Relaxed surfaces of Ti2V2C3 (R-3m)

Miller indices refer to the conventional cell with roughly a = 3.0 Å, c = 27.9 Å. A slab's termination, or an adsorbate's site, needn't be the most stable one. Unless it was free, the lattice is the bulk crystal's, which may come from another functional.

A (10-17) slab (15 C, 10 Ti and 10 V atoms), relaxed in r2SCAN+rVV10:
35
Lattice="2.9856 0 0 -1.4928 11.2017 0 0 0 23.8795" pbc="T T F"
C 1.492 2.831 7.455
C 0 10.933 7.479
Ti -0.001 1.351 7.565
Ti 0 4.322 7.64
C 1.493 5.966 7.599
V 1.492 9.685 7.633
V 0 7.238 7.913
V -0.001 11.034 9.597
C 0 1.171 9.671
Ti 1.492 2.738 9.689
C 0 4.239 9.711
Ti 1.493 5.719 9.847
C 0 7.328 9.853
V 1.493 8.696 10.017
V -0.001 1.2 11.713
C 1.492 2.543 11.842
Ti 0 4.124 11.863
C 1.493 5.631 11.94
Ti 0 7.138 12.017
C 1.493 8.72 12.037
V 0.001 10.062 12.167
V 1.492 2.566 13.863
C 0 3.935 14.027
Ti 1.493 5.543 14.032
C 0 7.023 14.169
Ti 1.493 8.525 14.19
C 0 10.092 14.208
V 0.001 0.228 14.282
V 0 4.024 15.967
V 1.493 1.578 16.247
Ti 0 6.94 16.24
C 1.493 5.297 16.281
Ti 0.001 9.911 16.315
C 0 0.329 16.401
C 1.493 8.431 16.425

A (01-12) slab (15 C, 10 Ti and 10 V atoms), relaxed in r2SCAN+rVV10:
35
Lattice="2.9856 0 0 0 9.5943 0 0 0 27.0103" pbc="T T F"
Ti 0 8.064 7.439
V 1.493 5.46 7.994
C 0 4.088 8.343
C 1.493 9.144 8.274
C 0 6.562 8.809
V 1.493 3.213 9.259
Ti 0 0.559 9.48
Ti 1.493 7.599 9.905
V 0 5.152 10.335
C 1.493 1.707 10.561
C 0 8.7 10.931
C 1.493 6.012 11.373
V 0 2.578 11.613
Ti 1.493 0.123 12.029
Ti 0 7.158 12.442
V 1.493 4.642 12.846
C 0 1.289 13.129
C 1.493 8.201 13.505
C 0 5.518 13.881
V 1.493 2.165 14.164
Ti 0 9.243 14.568
Ti 1.493 6.684 14.981
V 0 4.229 15.398
C 1.493 0.795 15.637
C 0 7.702 16.079
C 1.493 5.1 16.449
V 0 1.656 16.676
Ti 1.493 8.802 17.105
Ti 0 6.248 17.531
V 1.493 3.594 17.751
C 0 0.245 18.202
C 0 2.719 18.667
C 1.493 7.257 18.736
V 1.493 1.347 19.017
Ti 0 8.337 19.572

A (1 0 -1 10) slab (18 C, 12 Ti and 12 V atoms), relaxed in r2SCAN+rVV10:
42
Lattice="2.9856 0 0 0 12.7813 0 0 0 25.3007" pbc="T T F"
C 1.493 1.363 7.379
V 0 2.619 7.477
C 1.493 10.994 7.748
Ti 0 12.474 7.694
Ti 0 9.537 8.113
C 1.493 7.927 8.295
V 0 6.698 8.633
C 0 3.077 9.324
V 1.493 4.472 9.32
Ti 1.493 1.469 9.622
C 0 12.768 9.737
Ti 1.493 11.277 9.967
C 0 9.728 10.215
V 1.493 8.396 10.365
V 0 6.191 11.196
C 1.493 4.82 11.251
Ti 0 3.239 11.52
C 1.493 1.742 11.685
Ti 0 0.239 11.872
C 1.493 11.46 12.123
V 0 10.113 12.214
V 1.493 7.899 13.087
C 0 6.552 13.178
Ti 1.493 4.992 13.428
C 0 3.489 13.616
Ti 1.493 1.992 13.781
C 0 0.411 14.049
V 1.493 11.821 14.104
V 0 9.616 14.936
C 1.493 8.284 15.086
Ti 0 6.735 15.334
C 1.493 5.244 15.564
Ti 0 3.761 15.679
V 0 0.758 15.981
C 1.493 2.154 15.976
V 1.493 11.314 16.668
C 0 10.085 17.006
Ti 1.493 8.475 17.188
Ti 1.493 5.538 17.607
C 0 7.018 17.553
V 1.493 2.611 17.824
C 0 3.867 17.922

A (0001) slab (6 C, 4 Ti and 4 V atoms), relaxed in r2SCAN+rVV10:
14
Lattice="2.9856 0 0 -1.4928 2.5856 0 0 0 31.3643" pbc="T T F"
V 0 0 7.411
C 0 1.724 8.336
Ti 1.493 0.862 9.754
C 0 0 10.958
Ti 0 1.724 12.184
C 1.493 0.862 13.543
V 0 0 14.566
V 0 1.724 16.798
C 1.493 0.862 17.821
Ti 0 0 19.18
C 0 1.724 20.406
Ti 1.493 0.862 21.61
C 0 0 23.028
V 0 1.724 23.953
